Relaxed structures from a DFT study of these cases:
- a 2-atom W cluster on α-cristobalite SiO2(101) with 4.9 Cl per nm²
- a single W adatom on α-cristobalite SiO2(101) with 4.9 Cl per nm²
- a 3-atom W cluster on α-cristobalite SiO2(101) with 4.9 Cl per nm²
- a 4-atom W cluster on α-cristobalite SiO2(101) with 4.9 Cl per nm²
- a 5-atom W cluster on α-cristobalite SiO2(101) with 4.9 Cl per nm²
- a 6-atom W cluster on α-cristobalite SiO2(101) with 4.9 Cl per nm²

They can include metastable forms and reference structures, such as a clean host or a free molecule. Learned potentials proposed many of the starting structures, and made any amorphous part.

A slab (Cl8H8O56Si32W, net moment 6 μB), relaxed in r2SCAN+rVV10 with the first 40 atoms held:
105
Lattice="12.8567 0 0 -2.0524 12.6918 0 0 0 27.2" pbc="T T F"
H 7.08 2.814 2
H 3.353 5.987 2
H -0.375 9.16 2
H 8.755 12.333 2
H 1.73 0.184 2.474
H 10.859 3.357 2.474
H 7.132 6.53 2.474
H 3.405 9.703 2.474
O 5.86 1.102 3.332
O 2.133 4.275 3.332
O 11.262 7.448 3.332
O 7.535 10.621 3.332
Si 6.589 2.542 3.355
Si 2.862 5.715 3.355
Si -0.866 8.888 3.355
Si 8.264 12.061 3.355
Si 2.254 0.294 3.843
O 9.267 0.518 3.774
Si 11.383 3.467 3.843
O 5.539 3.691 3.774
Si 7.656 6.64 3.843
O 1.812 6.864 3.774
Si 3.929 9.813 3.843
O 10.941 10.037 3.774
O 0 2.816 3.898
O 9.129 5.989 3.898
O 5.402 9.162 3.898
O 1.675 12.335 3.898
Si 5.232 0.017 4.345
O 2.383 1.84 4.29
Si 1.505 3.19 4.345
O 11.512 5.013 4.29
Si 10.634 6.363 4.345
O 7.785 8.186 4.29
Si 6.907 9.536 4.345
O 4.058 11.359 4.29
O 7.806 2.578 4.414
O 4.078 5.75 4.414
O 0.351 8.923 4.414
O 9.48 12.096 4.414
Si 9.104 1.719 4.843
Si 5.376 4.892 4.843
Si 1.649 8.065 4.843
Si 10.778 11.238 4.843
O 10.407 2.675 4.865
O 6.68 5.848 4.865
O 2.953 9.021 4.865
O -0.774 12.193 4.865
O 5.263 0.646 5.834
O 1.538 3.821 5.833
O 10.666 6.99 5.834
O 6.938 10.166 5.834
O 8.909 1.114 6.324
O 5.179 4.288 6.324
O 1.453 7.46 6.324
O 10.58 10.637 6.325
Si 4.77 0.395 7.349
Si 1.043 3.564 7.347
Si 10.173 6.739 7.349
Si 6.445 9.911 7.349
O 0.312 2.125 7.381
O 9.436 5.305 7.399
O 5.709 8.477 7.392
O 1.99 11.649 7.4
O 11.047 0.623 7.802
Si 9.573 1.282 7.789
O 3.731 1.551 7.777
O 7.317 3.792 7.797
Si 5.843 4.452 7.788
O 0.002 4.718 7.781
O 3.591 6.965 7.799
Si 2.116 7.622 7.789
O 9.134 7.897 7.774
O -0.133 10.141 7.788
Si -1.609 10.796 7.788
O 5.409 11.069 7.782
O 9.72 2.838 8.186
O 5.992 6.009 8.187
O 2.264 9.179 8.189
O -1.464 12.352 8.194
Si 12.534 0.98 8.318
Si 8.8 4.152 8.323
Si 5.075 7.325 8.321
Si 1.348 10.496 8.322
O 6.024 0.465 8.362
O 2.292 3.629 8.366
O 11.426 6.805 8.364
O 7.699 9.972 8.364
O 8.617 0.526 8.841
Si 3.574 2.767 8.832
O 4.89 3.695 8.841
Si -0.153 5.938 8.832
O 1.166 6.861 8.84
Si 8.98 9.112 8.832
O 10.306 10.025 8.84
Si 5.248 12.29 8.829
Cl 12.488 1.615 10.239
Cl 5.013 7.929 10.249
Cl 8.73 4.741 10.255
Cl 1.27 11.091 10.252
Cl 3.304 2.078 10.706
Cl -0.432 5.258 10.708
Cl 8.713 8.398 10.7
Cl 4.963 11.611 10.708
W 8.411 11.794 11.507

A slab (Cl8H8O56Si32W, net moment 4 μB), relaxed in r2SCAN+rVV10 with the first 40 atoms held:
105
Lattice="12.8567 0 0 -2.0524 12.6918 0 0 0 27.2" pbc="T T F"
H 7.08 2.814 2
H 3.353 5.987 2
H -0.375 9.16 2
H 8.755 12.333 2
H 1.73 0.184 2.474
H 10.859 3.357 2.474
H 7.132 6.53 2.474
H 3.405 9.703 2.474
O 5.86 1.102 3.332
O 2.133 4.275 3.332
O 11.262 7.448 3.332
O 7.535 10.621 3.332
Si 6.589 2.542 3.355
Si 2.862 5.715 3.355
Si -0.866 8.888 3.355
Si 8.264 12.061 3.355
Si 2.254 0.294 3.843
O 9.267 0.518 3.774
Si 11.383 3.467 3.843
O 5.539 3.691 3.774
Si 7.656 6.64 3.843
O 1.812 6.864 3.774
Si 3.929 9.813 3.843
O 10.941 10.037 3.774
O 0 2.816 3.898
O 9.129 5.989 3.898
O 5.402 9.162 3.898
O 1.675 12.335 3.898
Si 5.232 0.017 4.345
O 2.383 1.84 4.29
Si 1.505 3.19 4.345
O 11.512 5.013 4.29
Si 10.634 6.363 4.345
O 7.785 8.186 4.29
Si 6.907 9.536 4.345
O 4.058 11.359 4.29
O 7.806 2.578 4.414
O 4.078 5.75 4.414
O 0.351 8.923 4.414
O 9.48 12.096 4.414
Si 9.103 1.721 4.839
Si 5.375 4.893 4.842
Si 10.78 11.241 4.846
O 10.41 2.67 4.868
O 6.68 5.847 4.866
Si 1.645 8.059 4.856
O 2.951 9.018 4.865
O -0.772 12.194 4.868
O 5.244 0.631 5.844
O 1.619 3.829 5.814
O 10.662 6.987 5.836
O 6.924 10.153 5.842
O 8.894 1.121 6.323
O 5.175 4.286 6.322
O 1.422 7.461 6.333
O 10.566 10.706 6.353
O 0.245 2.169 7.264
Si 1.005 3.612 7.279
Si 6.39 9.919 7.349
Si 4.729 0.388 7.355
O 9.324 5.362 7.378
Si 10.155 6.758 7.354
O 5.606 8.508 7.396
O 1.965 11.632 7.423
O -0.036 4.785 7.575
O 9.146 7.962 7.744
Si 9.507 1.327 7.799
O 3.681 1.548 7.767
Si 5.782 4.478 7.806
Si 2.01 7.579 7.839
Si -1.668 10.869 7.836
O 5.384 11.117 7.754
O 10.987 0.671 7.873
O 7.251 3.809 7.888
O 3.508 6.956 7.851
O -0.201 10.212 7.869
Si 12.49 1.073 8.247
O 9.673 2.888 8.17
O 5.929 6.039 8.188
O 2.155 9.144 8.244
Si 8.751 4.203 8.326
Si 4.994 7.347 8.334
O -1.526 12.435 8.271
O 5.969 0.478 8.387
O 2.186 3.595 8.384
O 11.362 6.753 8.407
O 7.621 9.963 8.391
Si 1.306 10.5 8.368
Si 3.502 2.767 8.818
O 4.793 3.728 8.832
Si 8.936 9.135 8.833
Si 5.207 12.31 8.832
O 8.556 0.579 8.856
Si -0.242 5.788 8.885
O 1.068 6.79 8.869
O 10.205 10.132 8.87
Cl 12.499 1.927 10.176
Cl 8.784 4.783 10.273
Cl 4.973 7.948 10.266
Cl 1.285 11.127 10.292
Cl 3.257 2.073 10.699
Cl 8.694 8.399 10.692
Cl 4.962 11.591 10.698
W -0.672 4.446 10.928
Cl 11.766 6.043 12.473

A slab (Cl8H8O56Si32W, net moment 6 μB), relaxed in PBEsol with the first 40 atoms held:
105
Lattice="12.8567 0 0 -2.0524 12.6918 0 0 0 27.2" pbc="T T F"
H 7.08 2.814 2
H 3.353 5.987 2
H -0.375 9.16 2
H 8.755 12.333 2
H 1.73 0.184 2.474
H 10.859 3.357 2.474
H 7.132 6.53 2.474
H 3.405 9.703 2.474
O 5.86 1.102 3.332
O 2.133 4.275 3.332
O 11.262 7.448 3.332
O 7.535 10.621 3.332
Si 6.589 2.542 3.355
Si 2.862 5.715 3.355
Si -0.866 8.888 3.355
Si 8.264 12.061 3.355
Si 2.254 0.294 3.843
O 9.267 0.518 3.774
Si 11.383 3.467 3.843
O 5.539 3.691 3.774
Si 7.656 6.64 3.843
O 1.812 6.864 3.774
Si 3.929 9.813 3.843
O 10.941 10.037 3.774
O 0 2.816 3.898
O 9.129 5.989 3.898
O 5.402 9.162 3.898
O 1.675 12.335 3.898
Si 5.232 0.017 4.345
O 2.383 1.84 4.29
Si 1.505 3.19 4.345
O 11.512 5.013 4.29
Si 10.634 6.363 4.345
O 7.785 8.186 4.29
Si 6.907 9.536 4.345
O 4.058 11.359 4.29
O 7.806 2.578 4.414
O 4.078 5.75 4.414
O 0.351 8.923 4.414
O 9.48 12.096 4.414
Si 9.107 1.718 4.855
O 10.414 2.677 4.883
Si 5.379 4.891 4.856
O 6.686 5.849 4.882
Si 1.652 8.064 4.856
O 2.959 9.023 4.882
Si 10.781 11.237 4.856
O -0.768 12.195 4.882
O 5.264 0.637 5.848
O 1.533 3.81 5.849
O 10.661 6.985 5.847
O 6.935 10.16 5.847
O 8.909 1.119 6.347
O 5.18 4.293 6.347
O 1.454 7.465 6.347
O 10.581 10.641 6.348
Si 4.773 0.392 7.372
O 0.304 2.118 7.429
Si 1.039 3.559 7.371
O 9.43 5.305 7.435
Si 10.169 6.743 7.372
O 5.704 8.472 7.429
Si 6.444 9.909 7.37
O 1.99 11.643 7.436
O 11.043 0.604 7.839
Si 9.573 1.287 7.82
O 3.724 1.551 7.797
O 7.316 3.777 7.839
Si 5.843 4.454 7.822
O -0.01 4.718 7.8
O 3.59 6.947 7.841
Si 2.117 7.623 7.822
O 9.124 7.903 7.803
O -0.13 10.125 7.83
Si -1.605 10.797 7.82
O 5.401 11.071 7.803
O 9.736 2.843 8.239
O 6.007 6.01 8.242
O 2.281 9.179 8.245
O -1.448 12.351 8.249
O 6.023 0.475 8.401
Si 12.527 0.973 8.377
O 2.288 3.64 8.402
Si 8.799 4.154 8.377
O 11.422 6.819 8.397
Si 5.073 7.324 8.375
O 7.696 9.99 8.396
Si 1.351 10.495 8.376
O 8.621 0.532 8.887
Si 3.571 2.765 8.865
O 4.893 3.696 8.887
Si -0.158 5.936 8.864
O 1.167 6.862 8.886
Si 8.976 9.119 8.871
O 10.312 10.029 8.888
Si 5.25 12.289 8.865
Cl 12.455 1.567 10.315
Cl 8.73 4.742 10.312
Cl 5.011 7.921 10.308
Cl 1.278 11.086 10.31
Cl 3.293 2.076 10.742
Cl -0.443 5.255 10.743
Cl 8.695 8.419 10.749
Cl 4.986 11.609 10.752
W 8.39 11.739 11.45

A slab (Cl8H8O56Si32W, net moment 6 μB), relaxed in rev-vdW-DF2 with the first 40 atoms held:
105
Lattice="12.8567 0 0 -2.0524 12.6918 0 0 0 27.2" pbc="T T F"
H 7.08 2.814 2
H 3.353 5.987 2
H -0.375 9.16 2
H 8.755 12.333 2
H 1.73 0.184 2.474
H 10.859 3.357 2.474
H 7.132 6.53 2.474
H 3.405 9.703 2.474
O 5.86 1.102 3.332
O 2.133 4.275 3.332
O 11.262 7.448 3.332
O 7.535 10.621 3.332
Si 6.589 2.542 3.355
Si 2.862 5.715 3.355
Si -0.866 8.888 3.355
Si 8.264 12.061 3.355
Si 2.254 0.294 3.843
O 9.267 0.518 3.774
Si 11.383 3.467 3.843
O 5.539 3.691 3.774
Si 7.656 6.64 3.843
O 1.812 6.864 3.774
Si 3.929 9.813 3.843
O 10.941 10.037 3.774
O 0 2.816 3.898
O 9.129 5.989 3.898
O 5.402 9.162 3.898
O 1.675 12.335 3.898
Si 5.232 0.017 4.345
O 2.383 1.84 4.29
Si 1.505 3.19 4.345
O 11.512 5.013 4.29
Si 10.634 6.363 4.345
O 7.785 8.186 4.29
Si 6.907 9.536 4.345
O 4.058 11.359 4.29
O 7.806 2.578 4.414
O 4.078 5.75 4.414
O 0.351 8.923 4.414
O 9.48 12.096 4.414
Si 9.105 1.715 4.861
O 10.415 2.675 4.892
Si 5.377 4.888 4.861
O 6.688 5.848 4.891
Si 1.65 8.061 4.861
O 2.961 9.021 4.891
Si 10.779 11.234 4.861
O -0.767 12.194 4.891
O 5.261 0.652 5.846
O 1.537 3.828 5.846
O 10.665 6.996 5.847
O 6.936 10.172 5.846
O 8.899 1.1 6.349
O 5.169 4.273 6.348
O 1.443 7.446 6.348
O 10.57 10.622 6.349
Si 4.756 0.401 7.368
O 0.303 2.118 7.403
Si 1.029 3.57 7.366
O 9.427 5.298 7.422
Si 10.159 6.745 7.368
O 5.699 8.47 7.415
Si 6.432 9.917 7.368
O 1.98 11.642 7.422
O 11.051 0.578 7.829
Si 9.578 1.264 7.82
O 3.697 1.556 7.791
O 7.321 3.747 7.824
Si 5.848 4.434 7.819
O -0.031 4.723 7.795
O 3.595 6.92 7.825
Si 2.121 7.605 7.82
O 9.101 7.903 7.788
O -0.129 10.096 7.815
Si -1.604 10.778 7.819
O 5.376 11.075 7.797
O 9.754 2.827 8.22
O 6.026 5.998 8.22
O 2.298 9.168 8.223
O -1.43 12.341 8.228
O 6.006 0.49 8.403
Si 12.54 0.963 8.355
O 2.274 3.654 8.407
Si 8.806 4.135 8.361
O 11.408 6.83 8.404
Si 5.081 7.308 8.358
O 7.681 9.997 8.405
Si 1.354 10.479 8.36
O 8.614 0.522 8.892
Si 3.555 2.768 8.872
O 4.888 3.691 8.891
Si -0.173 5.939 8.871
O 1.164 6.857 8.891
Si 8.961 9.113 8.871
O 10.303 10.021 8.89
Si 5.229 12.292 8.868
Cl 12.481 1.592 10.29
Cl 8.723 4.718 10.306
Cl 5.006 7.906 10.3
Cl 1.263 11.068 10.302
Cl 8.686 8.387 10.747
Cl 3.278 2.068 10.752
Cl -0.458 5.247 10.754
Cl 4.937 11.6 10.754
W 8.394 11.778 11.555

A slab (Cl8H8O56Si32W2), relaxed in r2SCAN+rVV10 with the first 40 atoms held:
106
Lattice="12.8567 0 0 -2.0524 12.6918 0 0 0 27.2" pbc="T T F"
H 7.08 2.814 2
H 3.353 5.987 2
H -0.375 9.16 2
H 8.755 12.333 2
H 1.73 0.184 2.474
H 10.859 3.357 2.474
H 7.132 6.53 2.474
H 3.405 9.703 2.474
O 5.86 1.102 3.332
O 2.133 4.275 3.332
O 11.262 7.448 3.332
O 7.535 10.621 3.332
Si 6.589 2.542 3.355
Si 2.862 5.715 3.355
Si -0.866 8.888 3.355
Si 8.264 12.061 3.355
Si 2.254 0.294 3.843
O 9.267 0.518 3.774
Si 11.383 3.467 3.843
O 5.539 3.691 3.774
Si 7.656 6.64 3.843
O 1.812 6.864 3.774
Si 3.929 9.813 3.843
O 10.941 10.037 3.774
O 0 2.816 3.898
O 9.129 5.989 3.898
O 5.402 9.162 3.898
O 1.675 12.335 3.898
Si 5.232 0.017 4.345
O 2.383 1.84 4.29
Si 1.505 3.19 4.345
O 11.512 5.013 4.29
Si 10.634 6.363 4.345
O 7.785 8.186 4.29
Si 6.907 9.536 4.345
O 4.058 11.359 4.29
O 7.806 2.578 4.414
O 4.078 5.75 4.414
O 0.351 8.923 4.414
O 9.48 12.096 4.414
Si 9.104 1.72 4.843
Si 5.376 4.891 4.844
Si 1.649 8.065 4.843
Si 10.778 11.238 4.842
O 10.408 2.674 4.866
O 6.679 5.847 4.865
O 2.952 9.02 4.865
O -0.775 12.194 4.865
O 5.257 0.647 5.834
O 1.541 3.816 5.835
O 10.666 6.996 5.834
O 6.935 10.164 5.835
O 8.905 1.127 6.327
O 5.184 4.284 6.325
O 1.453 7.458 6.323
O 10.583 10.629 6.321
Si 4.784 0.363 7.348
O 9.488 5.234 7.338
Si 10.184 6.694 7.344
Si 6.451 9.869 7.345
O 0.368 2.083 7.388
Si 1.066 3.536 7.351
O 5.738 8.423 7.362
O 2.015 11.611 7.383
O 11.077 0.618 7.747
Si 9.589 1.24 7.788
O 3.738 1.497 7.818
O 7.331 3.781 7.783
Si 5.851 4.428 7.791
O 0.007 4.667 7.801
O 3.598 6.943 7.784
Si 2.122 7.599 7.787
O 9.121 7.812 7.816
O -0.123 10.117 7.779
Si -1.604 10.763 7.785
O 5.384 10.988 7.808
O 5.994 5.978 8.21
O 2.266 9.15 8.21
O -1.463 12.312 8.217
O 6.057 0.428 8.34
Si 12.55 0.953 8.314
O 9.705 2.785 8.252
Si 8.817 4.123 8.294
Si 5.082 7.299 8.311
Si 1.357 10.473 8.314
O 2.323 3.613 8.36
O 11.436 6.76 8.36
O 7.711 9.93 8.351
O 8.689 0.386 8.807
Si 3.59 2.74 8.841
O 4.912 3.651 8.838
Si -0.142 5.899 8.838
O 1.178 6.821 8.833
Si 8.982 9.062 8.837
O 10.312 9.969 8.82
Si 5.268 12.244 8.822
Cl 12.44 1.572 10.234
Cl 8.78 4.898 10.183
Cl 5.011 7.936 10.228
Cl 1.276 11.105 10.235
Cl 3.288 2.09 10.731
Cl -0.417 5.237 10.721
Cl 8.699 8.44 10.731
Cl 4.942 11.548 10.707
W 6.511 1.483 11.72
W 8.227 2.702 11.933

A slab (Cl8H8O56Si32W2), relaxed in r2SCAN+rVV10 with the first 40 atoms held:
106
Lattice="12.8567 0 0 -2.0524 12.6918 0 0 0 27.2" pbc="T T F"
H 7.08 2.814 2
H 3.353 5.987 2
H -0.375 9.16 2
H 8.755 12.333 2
H 1.73 0.184 2.474
H 10.859 3.357 2.474
H 7.132 6.53 2.474
H 3.405 9.703 2.474
O 5.86 1.102 3.332
O 2.133 4.275 3.332
O 11.262 7.448 3.332
O 7.535 10.621 3.332
Si 6.589 2.542 3.355
Si 2.862 5.715 3.355
Si -0.866 8.888 3.355
Si 8.264 12.061 3.355
Si 2.254 0.294 3.843
O 9.267 0.518 3.774
Si 11.383 3.467 3.843
O 5.539 3.691 3.774
Si 7.656 6.64 3.843
O 1.812 6.864 3.774
Si 3.929 9.813 3.843
O 10.941 10.037 3.774
O 0 2.816 3.898
O 9.129 5.989 3.898
O 5.402 9.162 3.898
O 1.675 12.335 3.898
Si 5.232 0.017 4.345
O 2.383 1.84 4.29
Si 1.505 3.19 4.345
O 11.512 5.013 4.29
Si 10.634 6.363 4.345
O 7.785 8.186 4.29
Si 6.907 9.536 4.345
O 4.058 11.359 4.29
O 7.806 2.578 4.414
O 4.078 5.75 4.414
O 0.351 8.923 4.414
O 9.48 12.096 4.414
Si 9.104 1.72 4.843
Si 5.375 4.891 4.843
Si 1.649 8.065 4.843
Si 10.779 11.238 4.843
O 10.408 2.675 4.865
O 6.679 5.846 4.865
O 2.952 9.02 4.865
O -0.775 12.194 4.865
O 5.265 0.643 5.837
O 1.538 3.82 5.832
O 10.665 6.997 5.833
O 6.939 10.161 5.835
O 8.906 1.128 6.328
O 5.176 4.282 6.322
O 1.451 7.459 6.323
O 10.586 10.631 6.323
Si 10.184 6.71 7.346
Si 6.448 9.882 7.345
Si 4.783 0.374 7.353
O 0.367 2.104 7.405
Si 1.069 3.554 7.352
O 9.484 5.253 7.357
O 5.728 8.44 7.378
O 2.002 11.627 7.387
O 11.077 0.629 7.752
Si 9.591 1.253 7.787
O 3.745 1.522 7.804
O 7.33 3.79 7.769
Si 5.85 4.434 7.782
O 0.014 4.691 7.794
O 3.594 6.949 7.785
Si 2.12 7.609 7.787
O 9.124 7.838 7.808
O -0.126 10.124 7.791
Si -1.604 10.776 7.788
O 5.385 11.013 7.785
O 9.707 2.8 8.24
O 5.995 5.986 8.196
O 2.271 9.163 8.197
O -1.459 12.326 8.209
Si 12.551 0.965 8.322
O 2.334 3.639 8.349
Si 8.813 4.132 8.299
Si 5.078 7.303 8.313
Si 1.357 10.483 8.319
O 6.046 0.431 8.359
O 11.437 6.78 8.36
O 7.704 9.947 8.357
O 8.684 0.409 8.812
Si 3.588 2.751 8.844
O 4.919 3.663 8.845
Si -0.143 5.917 8.838
O 1.175 6.842 8.84
Si 8.979 9.081 8.835
O 10.305 9.994 8.827
Si 5.268 12.255 8.815
Cl 12.433 1.565 10.246
Cl 8.752 4.876 10.199
Cl 5.007 7.906 10.241
Cl 1.294 11.102 10.242
Cl 3.278 2.1 10.719
Cl -0.428 5.244 10.714
Cl 8.697 8.445 10.726
Cl 5.003 11.505 10.694
W 6.952 3.07 11.478
W 7.765 1.22 12.079

A slab (Cl8H8O56Si32W2), relaxed in r2SCAN+rVV10 with the first 40 atoms held:
106
Lattice="12.8567 0 0 -2.0524 12.6918 0 0 0 27.2" pbc="T T F"
H 7.08 2.814 2
H 3.353 5.987 2
H -0.375 9.16 2
H 8.755 12.333 2
H 1.73 0.184 2.474
H 10.859 3.357 2.474
H 7.132 6.53 2.474
H 3.405 9.703 2.474
O 5.86 1.102 3.332
O 2.133 4.275 3.332
O 11.262 7.448 3.332
O 7.535 10.621 3.332
Si 6.589 2.542 3.355
Si 2.862 5.715 3.355
Si -0.866 8.888 3.355
Si 8.264 12.061 3.355
Si 2.254 0.294 3.843
O 9.267 0.518 3.774
Si 11.383 3.467 3.843
O 5.539 3.691 3.774
Si 7.656 6.64 3.843
O 1.812 6.864 3.774
Si 3.929 9.813 3.843
O 10.941 10.037 3.774
O 0 2.816 3.898
O 9.129 5.989 3.898
O 5.402 9.162 3.898
O 1.675 12.335 3.898
Si 5.232 0.017 4.345
O 2.383 1.84 4.29
Si 1.505 3.19 4.345
O 11.512 5.013 4.29
Si 10.634 6.363 4.345
O 7.785 8.186 4.29
Si 6.907 9.536 4.345
O 4.058 11.359 4.29
O 7.806 2.578 4.414
O 4.078 5.75 4.414
O 0.351 8.923 4.414
O 9.48 12.096 4.414
Si 9.103 1.719 4.842
Si 5.377 4.893 4.842
Si 1.649 8.065 4.843
Si 10.778 11.238 4.843
O 10.408 2.674 4.864
O 6.68 5.847 4.864
O 2.952 9.02 4.864
O -0.776 12.194 4.864
O 5.268 0.647 5.834
O 1.523 3.815 5.837
O 10.666 6.997 5.831
O 6.94 10.164 5.834
O 8.909 1.114 6.323
O 5.184 4.288 6.324
O 1.456 7.462 6.325
O 10.586 10.636 6.325
Si 4.786 0.377 7.348
Si 10.182 6.739 7.347
O 0.335 2.116 7.425
Si 1.053 3.557 7.356
O 9.473 5.293 7.396
O 5.738 8.467 7.403
Si 6.459 9.907 7.352
O 2.008 11.63 7.383
O 11.055 0.614 7.78
Si 9.579 1.271 7.785
O 3.736 1.524 7.785
O 7.343 3.796 7.774
Si 5.866 4.448 7.781
O 0.007 4.698 7.812
O 3.61 6.965 7.776
Si 2.135 7.617 7.785
O 9.135 7.882 7.786
O -0.122 10.135 7.781
Si -1.6 10.784 7.789
O 5.417 11.059 7.785
O 9.734 2.826 8.188
O 6.003 6 8.192
O 2.271 9.17 8.198
O -1.458 12.339 8.201
Si 12.532 0.961 8.331
O 2.328 3.635 8.344
Si 8.822 4.146 8.32
O 11.449 6.82 8.346
Si 5.088 7.319 8.326
Si 1.359 10.491 8.318
O 6.038 0.452 8.362
O 7.721 9.983 8.356
O 8.634 0.509 8.839
Si 3.6 2.763 8.811
O 4.928 3.666 8.832
Si -0.141 5.947 8.826
O 1.194 6.841 8.837
Si 8.985 9.104 8.838
O 10.316 10.012 8.839
Si 5.262 12.276 8.839
Cl 8.74 4.742 10.246
Cl 1.279 11.116 10.236
Cl 12.424 1.542 10.274
Cl 4.996 7.909 10.251
Cl 3.284 2.113 10.716
Cl -0.453 5.303 10.737
Cl 8.697 8.426 10.709
Cl 4.981 11.599 10.711
W 1.363 3.648 11.893
W 1.541 3.891 13.976

A slab (Cl8H8O56Si32W2), relaxed in r2SCAN+rVV10 with the first 40 atoms held:
106
Lattice="12.8567 0 0 -2.0524 12.6918 0 0 0 27.2" pbc="T T F"
H 7.08 2.814 2
H 3.353 5.987 2
H -0.375 9.16 2
H 8.755 12.333 2
H 1.73 0.184 2.474
H 10.859 3.357 2.474
H 7.132 6.53 2.474
H 3.405 9.703 2.474
O 5.86 1.102 3.332
O 2.133 4.275 3.332
O 11.262 7.448 3.332
O 7.535 10.621 3.332
Si 6.589 2.542 3.355
Si 2.862 5.715 3.355
Si -0.866 8.888 3.355
Si 8.264 12.061 3.355
Si 2.254 0.294 3.843
O 9.267 0.518 3.774
Si 11.383 3.467 3.843
O 5.539 3.691 3.774
Si 7.656 6.64 3.843
O 1.812 6.864 3.774
Si 3.929 9.813 3.843
O 10.941 10.037 3.774
O 0 2.816 3.898
O 9.129 5.989 3.898
O 5.402 9.162 3.898
O 1.675 12.335 3.898
Si 5.232 0.017 4.345
O 2.383 1.84 4.29
Si 1.505 3.19 4.345
O 11.512 5.013 4.29
Si 10.634 6.363 4.345
O 7.785 8.186 4.29
Si 6.907 9.536 4.345
O 4.058 11.359 4.29
O 7.806 2.578 4.414
O 4.078 5.75 4.414
O 0.351 8.923 4.414
O 9.48 12.096 4.414
Si 9.103 1.719 4.843
Si 5.376 4.892 4.843
Si 1.649 8.065 4.843
Si 10.779 11.237 4.845
O 10.407 2.675 4.866
O 6.68 5.848 4.866
O 2.953 9.02 4.866
O -0.775 12.194 4.865
O 5.264 0.648 5.835
O 1.533 3.818 5.835
O 10.658 6.996 5.834
O 6.941 10.163 5.836
O 8.906 1.111 6.322
O 5.179 4.281 6.321
O 1.447 7.469 6.327
O 10.591 10.63 6.326
Si 4.775 0.353 7.344
Si 1.046 3.528 7.346
Si 10.176 6.708 7.345
Si 6.449 9.883 7.346
O 2.016 11.59 7.343
O 0.329 2.083 7.367
O 9.455 5.265 7.37
O 5.743 8.433 7.374
O 11.049 0.597 7.787
Si 9.574 1.254 7.787
O 3.717 1.481 7.809
O 7.324 3.769 7.787
Si 5.846 4.421 7.786
O -0.017 4.653 7.803
O 3.608 6.953 7.761
Si 2.126 7.59 7.789
O 9.129 7.843 7.815
O -0.13 10.125 7.805
Si -1.607 10.778 7.797
O 5.396 11.02 7.793
O 9.719 2.806 8.207
O 5.991 5.973 8.21
O 2.253 9.138 8.239
O -1.461 12.329 8.214
Si 12.533 0.956 8.315
Si 8.808 4.129 8.311
O 11.442 6.766 8.346
Si 5.085 7.3 8.31
Si 1.36 10.472 8.302
O 6.024 0.418 8.365
O 2.302 3.592 8.356
O 7.698 9.949 8.366
O 8.626 0.479 8.83
Si 3.575 2.724 8.837
O 4.903 3.636 8.826
Si -0.142 5.902 8.825
O 1.212 6.761 8.817
Si 8.977 9.088 8.834
O 10.289 10.01 8.83
Si 5.253 12.249 8.836
Cl 12.46 1.593 10.232
Cl 8.741 4.768 10.23
Cl 4.993 7.926 10.229
Cl 1.352 11.226 10.198
Cl 3.294 2.09 10.728
Cl -0.449 5.207 10.711
Cl 8.678 8.438 10.731
Cl 4.992 11.583 10.719
W -1.228 7.883 11.569
W 0.257 9.293 12.082

A slab (Cl8H8O56Si32W2), relaxed in r2SCAN+rVV10 with the first 40 atoms held:
106
Lattice="12.8567 0 0 -2.0524 12.6918 0 0 0 27.2" pbc="T T F"
H 7.08 2.814 2
H 3.353 5.987 2
H -0.375 9.16 2
H 8.755 12.333 2
H 1.73 0.184 2.474
H 10.859 3.357 2.474
H 7.132 6.53 2.474
H 3.405 9.703 2.474
O 5.86 1.102 3.332
O 2.133 4.275 3.332
O 11.262 7.448 3.332
O 7.535 10.621 3.332
Si 6.589 2.542 3.355
Si 2.862 5.715 3.355
Si -0.866 8.888 3.355
Si 8.264 12.061 3.355
Si 2.254 0.294 3.843
O 9.267 0.518 3.774
Si 11.383 3.467 3.843
O 5.539 3.691 3.774
Si 7.656 6.64 3.843
O 1.812 6.864 3.774
Si 3.929 9.813 3.843
O 10.941 10.037 3.774
O 0 2.816 3.898
O 9.129 5.989 3.898
O 5.402 9.162 3.898
O 1.675 12.335 3.898
Si 5.232 0.017 4.345
O 2.383 1.84 4.29
Si 1.505 3.19 4.345
O 11.512 5.013 4.29
Si 10.634 6.363 4.345
O 7.785 8.186 4.29
Si 6.907 9.536 4.345
O 4.058 11.359 4.29
O 7.806 2.578 4.414
O 4.078 5.75 4.414
O 0.351 8.923 4.414
O 9.48 12.096 4.414
Si 9.105 1.719 4.844
Si 5.376 4.892 4.843
Si 1.649 8.065 4.843
Si 10.778 11.238 4.844
O 10.407 2.675 4.865
O 6.679 5.848 4.865
O 2.953 9.02 4.866
O -0.774 12.193 4.865
O 5.266 0.644 5.836
O 1.536 3.819 5.835
O 10.662 6.992 5.835
O 6.93 10.169 5.833
O 8.918 1.111 6.325
O 5.178 4.285 6.322
O 1.451 7.454 6.321
O 10.576 10.642 6.328
Si 4.767 0.367 7.345
Si 1.044 3.533 7.346
Si 10.173 6.709 7.346
Si 6.446 9.885 7.344
O 0.332 2.081 7.354
O 9.451 5.267 7.372
O 5.722 8.444 7.374
O 2.002 11.613 7.37
O 11.047 0.609 7.815
Si 9.572 1.266 7.796
O 3.718 1.509 7.788
O 7.319 3.774 7.79
Si 5.844 4.43 7.788
O -0.009 4.667 7.803
O 3.593 6.945 7.791
Si 2.116 7.599 7.786
O 9.115 7.84 7.8
O -0.126 10.126 7.771
Si -1.605 10.77 7.792
O 5.401 11.024 7.809
O 9.721 2.818 8.206
O 5.989 5.984 8.206
O 2.264 9.152 8.202
O -1.475 12.318 8.234
Si 12.538 0.958 8.31
Si 8.803 4.135 8.317
Si 5.077 7.305 8.312
O 7.708 9.945 8.348
Si 1.354 10.476 8.309
O 6.01 0.427 8.373
O 2.293 3.597 8.367
O 11.428 6.772 8.358
O 8.602 0.506 8.828
Si 3.574 2.736 8.834
O 4.895 3.657 8.832
Si -0.154 5.905 8.835
O 1.171 6.821 8.829
Si 8.984 9.083 8.826
O 10.332 9.951 8.824
Si 5.246 12.267 8.829
Cl 12.533 1.693 10.211
Cl 8.732 4.762 10.236
Cl 5.011 7.942 10.233
Cl 1.278 11.1 10.229
Cl 3.312 2.064 10.715
Cl -0.434 5.263 10.723
Cl 8.677 8.385 10.71
Cl 4.963 11.605 10.729
W 7.812 11.052 11.552
W 9.218 12.515 12.131
